Relaxed crystal structures

SnGeO4 (P2/c), relaxed in r2SCAN:
{"group": "P2/c", "cell": {"a": 4.558, "b": 5.522, "c": 4.997, "beta": 92.51}, "sites": [["Sn", "2f", 0.5, 0.6751, 0.25], ["Ge", "2e", 0, 0.1533, 0.25], ["O", "4g", 0.2189, 0.8998, 0.4369], ["O", "4g", 0.2571, 0.3804, 0.4036]]}

GaSbO4 (P21/c), relaxed in r2SCAN:
{"group": "P2_1/c", "cell": {"a": 6.071, "b": 4.631, "c": 5.563, "beta": 123.49}, "sites": [["Ga", "2a", 0, 0, 0], ["Sb", "2b", 0.5, 0, 0], ["O", "4e", 0.1567, 0.3061, 0.3115], ["O", "4e", 0.6541, 0.3003, 0.3077]]}
